Relaxed structures from a DFT study of randomly placed interstitial N atoms in CuAl2 (I4/mcm); 11.9 per 100 lattice sites

They can include metastable forms, forms that only their symmetry keeps from distorting, and reference structures, such as a clean host or a free molecule. Many lattices were held, and may come from another functional. Learned potentials proposed many of the starting structures, and made any amorphous part.

A periodic cell (140 Al, 70 Cu and 25 N atoms), relaxed in PBEsol with the lattice free:
235
Lattice="-12.3946 -6.2023 4.7646 -6.2055 12.4243 -4.7608 -3.0817 -9.2868 -11.8506" pbc="T T T"
Cu -9.419 3.225 -15.435
Al -8.253 -0.965 -14.258
Al -10.357 1.088 -14.287
N -15.51 0.032 -13.061
Cu -9.269 3.04 -13.057
Cu -9.409 -3.118 -13.031
N -6.222 -3.088 -13.01
Cu -12.286 0.023 -13.046
Al -14.412 -5.122 -11.892
Al -5.136 -4.134 -11.874
Al -13.445 -2.022 -11.89
Al -7.26 -1.978 -11.902
Al -16.572 -0.997 -11.891
Al -10.203 -0.916 -11.875
Al -8.362 0.965 -11.853
Al -14.423 1.058 -11.921
Al -11.27 2.032 -11.879
Al -4.041 -7.14 -11.848
Al -8.191 -5.075 -11.767
Al -17.589 -4.133 -11.845
Al -11.385 -4.097 -11.829
Al -19.668 -2.012 -11.838
Cu -9.182 -9.427 -10.656
Cu -18.447 -6.327 -10.654
Cu -12.496 -6.186 -10.651
N -9.207 -6.191 -10.678
Cu -6.059 -6.178 -10.662
N -18.59 -3.06 -10.68
Cu -15.514 -3.064 -10.663
N -12.433 -3.023 -10.668
Cu -9.176 -2.966 -10.656
Cu -6.175 -0.052 -10.688
Cu -12.406 0.019 -10.674
N -12.304 3.072 -10.676
Cu -9.24 3.173 -10.677
Al -10.343 -11.374 -9.472
Al -7.097 -10.24 -9.497
Al -11.36 -8.296 -9.478
Al -5.269 -8.327 -9.499
Al -8.204 -7.253 -9.503
Al -10.241 -5.176 -9.477
Al -4.131 -5.087 -9.456
Al -19.644 -4.058 -9.465
Al -13.407 -4.1 -9.468
Al -11.291 -2.053 -9.521
Al -20.696 -0.99 -9.507
Al -8.159 -1.039 -9.453
Al -10.279 1.036 -9.486
Al -16.534 1.101 -9.49
Al -13.408 2.111 -9.481
Al -7.176 2.059 -9.509
Al -11.332 4.173 -9.486
Al -13.407 -10.372 -9.441
Al -17.556 -8.257 -9.402
Al -14.451 -7.238 -9.437
Al -16.505 -5.166 -9.442
Al -7.081 -3.993 -9.438
Al -5.208 -2.093 -9.427
Al -17.585 -2.042 -9.437
Al -14.47 -0.981 -9.448
Al -8.209 5.211 -9.43
Cu -12.509 -12.385 -8.276
Cu -15.354 -9.377 -8.29
Cu -9.311 -9.165 -8.284
Cu -12.212 -6.211 -8.301
Cu -6.296 -6.173 -8.273
N -3.073 -6.159 -8.305
Cu -18.673 -6.022 -8.299
Cu -9.262 -3.199 -8.276
Cu -15.509 -3.041 -8.298
Cu -12.38 0.037 -8.32
N -9.241 0.002 -8.314
Cu -6.07 0.03 -8.29
Cu -18.591 0.073 -8.293
N -15.498 0.104 -8.279
Cu -9.276 3.132 -8.319
Cu -15.513 3.27 -8.329
N -9.288 6.25 -8.281
N -15.422 -6.152 -8.243
Al -4.104 -7.253 -7.176
Al -8.203 1.085 -7.161
Al -7.159 10.227 -7.154
Al -14.587 -11.474 -7.1
Al -11.377 -10.303 -7.107
Al -7.136 -8.328 -7.137
Al -10.27 -7.186 -7.075
Al -14.384 -5.061 -7.119
Al -8.238 -5.132 -7.089
Al -2.058 -5.116 -7.105
Al -17.529 -4.09 -7.057
Al -5.167 -4.076 -7.11
Al -11.461 -3.973 -7.138
Al -13.319 -2.087 -7.112
Al -19.587 -2.046 -7.136
Al -7.235 -2.002 -7.056
Al -16.478 -0.952 -7.069
Al -10.34 -0.998 -7.15
Al -4.019 -0.911 -7.142
Al -14.413 1.115 -7.095
Al -17.522 2.141 -7.066
Al -11.426 2.192 -7.132
Al -5.229 2.155 -7.104
Al -13.336 4.102 -7.11
Al -7.133 4.057 -7.073
Al -10.335 5.19 -7.106
Al -8.232 7.294 -7.135
Al -13.425 -8.214 -7.033
Al -16.469 -7.149 -7.031
Cu -12.363 -12.391 -5.896
Cu -9.252 -9.417 -5.932
Cu -15.603 -9.252 -5.917
N -12.415 -9.311 -5.894
Cu -6.013 -6.188 -5.92
Cu -12.476 -6.091 -5.933
N -9.259 -6.138 -5.886
Cu -3.071 -3.13 -5.918
N -18.573 -3.041 -5.887
Cu -15.382 -3.043 -5.923
N -6.155 -3.019 -5.892
Cu -9.391 -2.906 -5.91
Cu -12.361 0.038 -5.93
Cu -18.614 0.057 -5.928
Cu -6.246 0.155 -5.902
Cu -15.393 3.122 -5.948
Cu -9.285 3.077 -5.935
Cu -12.38 6.218 -5.944
Cu -6.332 6.207 -5.923
Cu -9.327 9.211 -5.94
Al -13.502 -10.33 -4.767
Al -10.379 -5.087 -4.83
Al -11.466 -2.069 -4.79
Al -5.057 -1.938 -4.791
Al -14.545 -0.902 -4.777
Al -4.041 0.934 -4.774
Al -7.243 2.145 -4.754
Al -17.475 4.186 -4.791
Al -14.459 5.185 -4.764
Al -8.415 5.275 -4.775
Al -11.368 -8.299 -4.707
Al -8.247 -7.201 -4.737
Al -14.544 -7.093 -4.721
Al -16.417 -5.212 -4.693
Al -4.107 -5.115 -4.682
Al -13.511 -4.204 -4.677
Al -17.518 -1.992 -4.739
Al -8.236 -1.004 -4.668
Al -2.118 -0.918 -4.711
Al -16.408 0.998 -4.73
Al -10.385 1.107 -4.723
Al -19.575 2.13 -4.694
Al -13.349 2.189 -4.745
Al -11.435 4.123 -4.745
Al -5.157 4.156 -4.747
Al -10.323 7.179 -4.749
Al -7.358 8.223 -4.701
Al -7.118 -4.065 -4.647
Cu -12.319 -6.332 -3.562
Cu -6.272 -6.204 -3.568
N -12.415 -3.154 -3.573
Cu -9.184 -3.196 -3.571
Cu -3.08 -2.98 -3.557
N -9.337 0.038 -3.58
N -6.189 3.145 -3.556
Cu -6.169 6.236 -3.556
Cu -9.451 9.335 -3.567
N -6.249 9.298 -3.604
Cu -15.433 -9.172 -3.522
Cu -15.599 -3.074 -3.547
Cu -6.111 -0.081 -3.535
Cu -18.473 0.035 -3.546
Cu -12.522 0.114 -3.534
Cu -15.513 3.093 -3.549
Cu -3.106 3.146 -3.549
Cu -9.416 3.229 -3.539
Cu -12.408 6.187 -3.535
Al -11.301 -4.153 -2.413
Al -13.459 -2.071 -2.448
Al -10.318 -1.059 -2.42
Al -14.565 1.007 -2.426
Al -8.308 1.057 -2.394
Al -5.183 2.024 -2.428
Al -17.674 2.169 -2.385
Al -13.49 4.141 -2.355
Al -7.296 4.191 -2.437
Al -16.467 5.238 -2.387
Al -10.262 5.299 -2.4
Al -14.565 7.113 -2.414
Al -11.383 8.26 -2.389
Al -13.432 -8.18 -2.312
Al -10.196 -7.095 -2.348
Al -14.509 -5.261 -2.334
Al -8.292 -5.217 -2.325
Al -5.263 -4.059 -2.307
Al -7.145 -2.166 -2.346
Al -16.59 -1.111 -2.333
Al -4.229 -1.126 -2.285
Al -2.059 0.992 -2.335
Al -11.345 2.057 -2.347
Al -4.193 5.168 -2.336
Al -8.378 7.177 -2.334
N -12.394 -9.258 -1.154
Cu -12.356 -6.062 -1.183
Cu -15.462 -3.212 -1.161
Cu -9.334 -3.057 -1.187
Cu -12.261 -0.164 -1.177
N -15.525 -0.058 -1.199
Cu -6.385 0.044 -1.169
N -3.148 -0.034 -1.202
N -12.367 3.125 -1.212
Cu -9.153 3.066 -1.16
Cu -3.154 3.077 -1.194
Cu -15.621 3.187 -1.162
Cu -12.442 6.214 -1.167
Al -2.09 -1.079 -0.055
Al -16.556 1.041 -0.065
Al -13.429 2.077 -0.064
Al -17.666 4.125 -0.076
Al -10.202 -5.295 -0.011
Al -13.486 -4.214 0.038
Al -7.198 -4.154 0
Al -11.381 -2.161 0.011
Al -5.319 -2.225 0.023
Al -14.45 -1.067 -0.031
Al -8.27 -1.103 0.043
Al -10.34 0.992 0.036
Al -4.163 1.013 -0.015
Al -7.2 2.071 0.037
Cu -12.397 -6.354 1.194
N -12.437 -3.166 1.21
Cu -9.219 -3.243 1.198
N -9.325 -0.058 1.21
Cu -12.558 0.122 1.184
Al -11.338 -4.231 2.321
Al -13.408 -2.075 2.394
Cu -12.321 -6.211 3.572

A periodic cell (140 Al, 70 Cu and 25 N atoms), relaxed in PBEsol with the lattice free:
235
Lattice="-3.0853 -3.1046 -11.8494 -3.0823 -15.5164 2.3674 -15.4989 3.1233 2.3836" pbc="T T T"
Cu -9.129 -3.224 -10.652
Cu -6.18 -6.225 -10.648
Cu -3.093 -3.212 -10.648
Al -7.194 -16.554 -9.48
Al -8.318 -13.339 -9.485
Al -7.216 -10.366 -9.51
Al -5.195 -8.367 -9.546
Al -11.353 -8.338 -9.49
Al -8.302 -7.225 -9.454
Al -4.051 -5.234 -9.478
Al -7.158 -4.128 -9.495
Al -11.394 -2.077 -9.476
Al -10.217 -11.465 -9.447
Al -10.348 -5.138 -9.416
Al -13.444 -4.062 -9.428
Al -14.548 -0.953 -9.447
Cu -9.263 -15.554 -8.291
N -12.318 -15.479 -8.327
N -6.188 -15.504 -8.297
Cu -12.434 -12.399 -8.271
Cu -6.163 -12.416 -8.305
Cu -9.267 -9.405 -8.294
N -6.169 -9.37 -8.271
Cu -15.598 -9.333 -8.31
N -12.401 -9.311 -8.251
Cu -18.628 -6.209 -8.291
N -9.328 -6.189 -8.253
Cu -6.173 -6.226 -8.304
Cu -12.521 -6.056 -8.297
Cu -15.493 -3.067 -8.275
Cu -9.422 -2.96 -8.294
N -6.191 -3.041 -8.294
Cu -3.084 -2.97 -8.287
Al -7.269 -2.003 -7.162
Al -16.449 -0.973 -7.163
Al -8.222 -17.542 -7.097
Al -11.344 -16.556 -7.134
Al -13.376 -14.493 -7.113
Al -19.61 -14.435 -7.082
Al -7.242 -14.43 -7.144
Al -16.486 -13.388 -7.11
Al -10.202 -13.33 -7.095
Al -8.337 -11.455 -7.086
Al -20.629 -11.344 -7.102
Al -11.307 -10.36 -7.125
Al -5.079 -10.38 -7.141
Al -17.635 -10.222 -7.099
Al -19.502 -8.383 -7.117
Al -7.173 -8.316 -7.083
Al -13.468 -8.225 -7.146
Al -16.435 -7.169 -7.126
Al -4.096 -7.242 -7.098
Al -14.587 -5.281 -7.107
Al -8.269 -5.158 -7.089
Al -17.504 -4.252 -7.08
Al -5.173 -4.115 -7.127
Al -13.371 -2.128 -7.115
Al -10.206 -0.877 -7.119
Al -14.418 -11.319 -7.022
Al -10.3 -7.246 -7.046
Al -11.312 -4.167 -7.03
Cu -6.175 -6.161 -5.954
Cu -15.501 -15.648 -5.926
Cu -9.244 -15.375 -5.916
Cu -18.558 -12.415 -5.905
N -15.436 -12.419 -5.883
Cu -12.252 -12.398 -5.915
Cu -6.274 -12.421 -5.927
Cu -9.253 -9.286 -5.923
Cu -15.457 -9.193 -5.911
Cu -18.454 -6.364 -5.905
Cu -12.349 -6.322 -5.926
Cu -15.449 -3.191 -5.912
Cu -3.135 -3.225 -5.939
N -18.511 -3.149 -5.918
N -12.346 -3.116 -5.881
Cu -9.142 -3.106 -5.918
N -15.501 0.064 -5.89
Cu -12.283 0.112 -5.924
Al -11.413 -14.535 -4.768
Al -14.373 -13.478 -4.757
Al -4.065 -11.357 -4.753
Al -19.628 -10.32 -4.76
Al -7.108 -10.237 -4.787
Al -5.213 -8.341 -4.759
Al -13.393 -4.193 -4.771
Al -11.327 -2.015 -4.784
Al -8.321 -0.998 -4.752
Al -7.249 -16.541 -4.692
Al -17.488 -14.479 -4.706
Al -5.153 -14.478 -4.719
Al -20.658 -13.406 -4.726
Al -8.285 -13.362 -4.736
Al -16.474 -11.356 -4.739
Al -10.364 -11.242 -4.671
Al -13.252 -10.231 -4.667
Al -17.51 -8.328 -4.719
Al -11.376 -8.346 -4.715
Al -14.34 -7.28 -4.672
Al -8.27 -7.156 -4.735
Al -10.176 -5.295 -4.711
Al -4.023 -5.294 -4.749
Al -16.516 -5.163 -4.689
Al -7.232 -4.194 -4.673
Al -17.566 -2.075 -4.691
Al -5.147 -2.085 -4.687
Al -14.468 -1.004 -4.74
Al -16.522 1.079 -4.707
Cu -18.594 -12.379 -3.55
N -9.31 -12.329 -3.553
Cu -6.043 -12.326 -3.563
N -18.587 -9.35 -3.552
Cu -3.006 -9.332 -3.569
Cu -6.162 -6.299 -3.559
N -15.404 -6.172 -3.597
Cu -18.653 -6.106 -3.555
Cu -3.003 -3.082 -3.556
Cu -15.484 -2.967 -3.562
Cu -12.518 0.003 -3.556
N -9.326 0.057 -3.577
Cu -9.377 -15.619 -3.538
N -6.138 -15.568 -3.533
Cu -12.47 -12.399 -3.539
Cu -15.359 -9.384 -3.538
Cu -9.247 -9.159 -3.537
Cu -12.245 -6.171 -3.533
Cu -9.414 -3.189 -3.545
N -6.188 -3.126 -3.52
Al -5.08 -16.627 -2.379
Al -7.177 -14.492 -2.388
Al -4.131 -13.496 -2.363
Al -10.328 -13.416 -2.42
Al -8.198 -11.3 -2.438
Al -5.266 -10.229 -2.41
Al -7.148 -8.345 -2.391
Al -4.136 -7.278 -2.408
Al -2.055 -5.152 -2.402
Al -14.445 -5.106 -2.379
Al -5.124 -4.178 -2.399
Al -17.639 -4.015 -2.362
Al -11.508 -4.013 -2.383
Al -7.228 -2.071 -2.366
Al -10.375 -1.015 -2.429
Al -14.521 1.015 -2.382
Al -13.474 -14.349 -2.289
Al -16.381 -13.31 -2.312
Al -14.486 -11.396 -2.336
Al -17.484 -10.306 -2.346
Al -11.435 -10.224 -2.303
Al -13.305 -8.343 -2.328
Al -10.351 -7.271 -2.337
Al -16.429 -7.158 -2.349
Al -8.287 -5.16 -2.322
Al -13.385 -2.104 -2.329
Al -4.158 -1.036 -2.307
Al -16.431 -0.921 -2.349
Cu -9.144 -15.401 -1.19
Cu -6.323 -12.473 -1.206
N -3.181 -12.432 -1.153
Cu -18.469 -12.348 -1.188
Cu -12.357 -12.27 -1.153
Cu -9.323 -9.424 -1.168
Cu -3.205 -9.305 -1.208
Cu -15.511 -9.234 -1.157
Cu -12.525 -6.181 -1.158
N -9.297 -6.239 -1.175
Cu -6.202 -6.192 -1.193
N -3.123 -6.195 -1.245
Cu -15.506 -3.127 -1.175
Cu -3.138 -3.114 -1.18
Cu -9.303 -2.961 -1.177
Cu -12.352 -0.004 -1.16
Cu -6.324 0.005 -1.183
N -3.073 -0.004 -1.177
Al -11.319 -14.435 -0.069
Al -10.319 -5.145 -0.055
Al -5.181 -14.446 0.007
Al -8.367 -13.326 0.014
Al -16.412 -11.48 0.017
Al -10.235 -11.486 -0.005
Al -4.221 -11.324 -0.043
Al -13.451 -10.353 0.027
Al -7.192 -10.315 -0.022
Al -5.291 -8.379 -0.036
Al -17.628 -8.321 0
Al -11.348 -8.3 0.014
Al -8.227 -7.292 -0.018
Al -14.519 -7.202 -0.004
Al -16.514 -5.165 -0.022
Al -4.129 -5.187 0.019
Al -13.416 -4.085 -0.024
Al -7.092 -4.061 -0.001
Al -0.96 -4.047 -0.017
Al -5.248 -2.203 0.007
Al -11.355 -2.07 -0.017
Al -2.048 -1.086 -0.018
Al -14.554 -0.926 -0.009
Al -16.44 0.95 0.023
Al -13.497 2.058 0.008
Al -14.542 -13.369 0.055
Al -2.153 -7.182 0.055
Al -8.196 -1.097 0.071
Al -10.345 1.008 0.059
Cu -12.388 -12.568 1.221
Cu -18.63 -12.486 1.205
Cu -6.165 -12.332 1.186
Cu -15.517 -9.386 1.205
N -12.373 -9.327 1.197
Cu -9.195 -9.279 1.207
Cu -3.075 -9.316 1.16
Cu -12.256 -6.205 1.183
Cu -6.204 -6.187 1.187
N -15.493 -6.146 1.211
Cu -9.155 -3.259 1.2
N -12.391 -3.082 1.196
Cu -15.528 -2.976 1.189
N -9.279 -0.05 1.176
Cu -12.504 0.043 1.203
Al -7.224 -14.478 2.321
Al -10.269 -13.426 2.344
Al -11.311 -10.372 2.33
Al -17.578 -10.346 2.331
Al -13.479 -2.018 2.335
Al -14.472 -11.358 2.363
Al -8.18 -11.296 2.376
Al -13.409 -8.294 2.395
Al -16.548 -7.188 2.355
Al -10.335 -7.249 2.404
Al -14.5 -5.133 2.423
Al -11.354 -4.109 2.365
Al -14.603 0.952 2.363
N -15.554 -12.344 3.519
Cu -18.599 -12.329 3.577
Cu -12.399 -12.278 3.57
Cu -15.498 -9.167 3.563

A periodic cell (140 Al, 70 Cu and 25 N atoms), relaxed in PBEsol with the lattice free:
235
Lattice="12.4065 -6.2051 -0.0078 -3.1175 -9.3227 11.8421 -3.1012 -9.3235 -11.8394" pbc="T T T"
Cu 9.305 -15.51 -10.655
N 3.121 -12.409 -10.618
Al 4.144 -13.525 -9.509
Al 2.039 -11.352 -9.509
Al -0.937 -10.249 -9.473
Al 7.148 -14.589 -9.442
Cu 3.066 -15.532 -8.283
Cu -0.035 -12.458 -8.286
Cu 6.188 -12.434 -8.299
Cu -3.098 -9.366 -8.277
Cu 3.119 -9.438 -8.287
Al 8.356 -13.362 -7.15
Al 7.183 -16.507 -7.139
Al -0.997 -14.529 -7.117
Al 5.109 -14.426 -7.093
Al 2.169 -13.341 -7.1
Al 4.067 -11.498 -7.127
Al -2.098 -11.402 -7.105
Al 1.06 -10.373 -7.113
Al 7.265 -10.364 -7.081
Al -1.057 -8.221 -7.066
N 0.083 -9.237 -5.972
Cu 6.172 -18.73 -5.924
N 0.04 -15.525 -5.909
N 6.182 -15.468 -5.936
Cu 3.095 -15.434 -5.921
Cu 9.324 -15.425 -5.926
N -3.172 -12.418 -5.942
Cu 0.071 -12.386 -5.922
Cu 6.218 -12.398 -5.933
Cu 3.124 -9.278 -5.932
N 6.206 -9.317 -5.92
Cu 0.006 -6.052 -5.92
Al 7.252 -20.684 -4.77
Al 2.116 -17.615 -4.764
Al 7.279 -14.433 -4.783
Al 2.164 -11.459 -4.755
Al 5.138 -10.377 -4.767
Al 7.27 -8.268 -4.802
Al 8.301 -17.581 -4.694
Al -0.992 -16.547 -4.74
Al 5.195 -16.51 -4.724
Al 1.049 -14.443 -4.746
Al -2.094 -13.397 -4.744
Al 4.069 -13.361 -4.726
Al 8.329 -11.524 -4.746
Al -0.94 -10.261 -4.731
Al 1.073 -8.24 -4.716
Al 4.022 -7.178 -4.733
Al -2.159 -7.144 -4.739
Al -1.086 -4.195 -4.684
Cu 0.044 -18.498 -3.563
Cu 6.191 -18.5 -3.562
Cu 3.059 -15.573 -3.564
Cu -2.949 -15.5 -3.568
Cu -0.057 -12.425 -3.553
Cu 6.18 -12.4 -3.552
Cu -3.089 -9.355 -3.552
Cu 6.088 -6.333 -3.559
Cu 9.147 -9.469 -3.544
Cu 3.092 -9.336 -3.545
Cu -0.042 -6.364 -3.527
Al 5.185 -20.724 -2.377
Al 2.062 -19.649 -2.358
Al -2.18 -17.741 -2.402
Al -5.175 -16.611 -2.395
Al 1.044 -16.551 -2.375
Al 7.08 -16.419 -2.38
Al -0.966 -14.554 -2.385
Al 5.214 -14.537 -2.431
Al -4.133 -13.499 -2.387
Al 8.215 -13.46 -2.362
Al 2.145 -13.36 -2.371
Al -2.13 -11.453 -2.378
Al 4.028 -11.452 -2.373
Al 1.029 -10.365 -2.389
Al 7.143 -10.353 -2.397
Al -1.017 -8.38 -2.419
Al 5.109 -8.253 -2.369
Al 8.213 -7.272 -2.412
Al 2.157 -7.15 -2.357
Al 4.042 -5.273 -2.369
Al 1.091 -4.215 -2.432
Al 4.117 -17.572 -2.344
Al 10.35 -11.408 -2.341
Al 11.442 -8.292 -2.341
Cu 3.103 -21.884 -1.199
Cu -0.09 -18.79 -1.196
Cu 6.174 -18.684 -1.186
Cu -3.241 -15.66 -1.198
N 0.007 -15.59 -1.152
Cu 9.193 -15.524 -1.201
Cu 3.208 -15.432 -1.183
N -3.181 -12.456 -1.161
Cu 6.079 -12.507 -1.173
Cu 0.069 -12.436 -1.188
N 9.276 -12.416 -1.181
N 0.048 -9.29 -1.16
Cu 3.099 -9.295 -1.162
N 6.187 -9.262 -1.181
Cu 9.436 -9.185 -1.199
Cu 0.104 -6.073 -1.156
Cu 6.224 -6.047 -1.188
Cu 3.092 -3.153 -1.18
N 3.142 -18.688 -1.15
Al 8.213 -17.565 -0.057
Al -1.113 -16.646 -0.089
Al 5.154 -22.803 0.04
Al 1.025 -20.694 0.043
Al 7.257 -20.749 0.011
Al 4.128 -19.731 0.048
Al -2.178 -19.6 0.009
Al -4.086 -17.719 -0.008
Al 2.062 -17.671 0.014
Al 1.034 -14.508 -0.039
Al 7.246 -14.461 0.033
Al -2.107 -13.492 -0.035
Al 4.085 -13.423 -0.033
Al 8.303 -11.362 0.038
Al -1 -10.354 -0.017
Al 5.183 -10.347 -0.016
Al 1.035 -8.216 0.001
Al 7.28 -8.237 -0.027
Al -2.105 -7.254 0.025
Al 4.211 -7.232 0.046
Al 10.275 -7.123 -0.001
Al 8.389 -5.275 0.011
Al 2.092 -5.164 0.03
Al -1.06 -4.146 0.04
Al 5.203 -4.095 -0.004
Al 1.063 -2.023 0.024
Al 5.131 -16.574 0.051
Al 1.985 -11.351 0.057
N -0.041 -3.059 1.149
Cu 3.09 -21.74 1.176
N 6.216 -21.743 1.216
Cu 6.231 -18.659 1.179
Cu 0.001 -18.512 1.177
Cu 2.962 -15.646 1.169
Cu -2.944 -15.472 1.185
N 6.219 -15.533 1.173
Cu -0.177 -12.481 1.172
N 3.066 -12.408 1.178
Cu 6.307 -12.312 1.171
Cu -2.979 -9.365 1.163
Cu 3.096 -9.31 1.182
Cu 9.186 -9.316 1.173
Cu -0.144 -6.305 1.196
N 3.095 -6.254 1.17
Cu 6.305 -6.319 1.183
Cu 3.094 -3.027 1.191
Al -2.161 -17.696 2.344
Al -5.124 -16.619 2.345
Al 7.279 -16.553 2.345
Al 2.058 -13.478 2.347
Al 11.317 -8.248 2.326
Al 5.165 -20.741 2.42
Al 2.15 -19.608 2.419
Al 4.005 -17.714 2.408
Al 1.076 -16.64 2.42
Al -0.99 -14.499 2.441
Al 5.241 -14.505 2.415
Al -4.158 -13.504 2.444
Al 8.353 -13.357 2.396
Al 10.22 -11.452 2.377
Al -2.068 -11.362 2.405
Al 4.158 -11.382 2.353
Al 7.172 -10.283 2.432
Al 0.949 -10.206 2.441
Al -0.959 -8.351 2.43
Al 5.295 -8.4 2.385
Al 2.027 -7.233 2.385
Al 8.36 -7.177 2.372
Al 4.083 -5.227 2.416
Al 0.961 -4.067 2.378
Cu 6.082 -18.628 3.543
Cu -3.184 -15.622 3.55
Cu 3.241 -15.528 3.529
Cu 9.302 -15.41 3.54
Cu 6.203 -12.422 3.549
Cu 0.092 -12.321 3.544
N 0.062 -15.571 3.577
N -3.154 -12.384 3.555
Cu 3.121 -9.276 3.556
Cu 9.32 -9.28 3.561
Cu 0.038 -6.143 3.561
Al 7.114 -20.801 4.733
Al 8.21 -17.54 4.695
Al -1.066 -16.581 4.676
Al 5.286 -16.47 4.69
Al 7.153 -14.569 4.695
Al 1.1 -14.478 4.7
Al -2.108 -13.406 4.736
Al 4.073 -13.372 4.706
Al 2.185 -11.501 4.666
Al 8.343 -11.487 4.689
Al -1.115 -10.403 4.745
Al 5.147 -10.428 4.736
Al 0.958 -8.35 4.733
Al 7.171 -8.292 4.667
Al -2.168 -7.159 4.698
Al 4.084 -7.212 4.662
Al -1.056 -4.15 4.697
Al 2.098 -17.565 4.76
Cu 6.314 -18.624 5.926
Cu 9.155 -15.572 5.923
Cu 3.113 -15.428 5.914
Cu -0.038 -12.593 5.918
Cu 6.18 -12.573 5.947
N -0.075 -9.409 5.931
Cu 3.075 -9.429 5.923
N 6.207 -9.36 5.876
Cu -0.101 -6.239 5.921
Al 1.024 -10.433 7.049
Al 7.188 -16.59 7.107
Al -0.992 -14.642 7.094
Al 5.121 -14.523 7.102
Al 8.307 -13.428 7.058
Al -2.103 -11.435 7.142
Al 4.112 -11.384 7.098
Al 7.233 -10.379 7.073
Al -1.051 -8.292 7.078
Al 2.023 -13.521 7.162
N 6.147 -15.564 8.277
N -3.133 -12.49 8.307
Cu -0.023 -12.426 8.281
N 3.051 -12.38 8.265
N 9.341 -12.382 8.256
Cu 6.19 -12.301 8.295
Cu -3.01 -9.333 8.275
Al 7.221 -14.537 9.431
Al 4.07 -13.381 9.505
Al 1.991 -11.371 9.467
Al -0.958 -10.305 9.46
Cu 9.269 -15.536 10.64
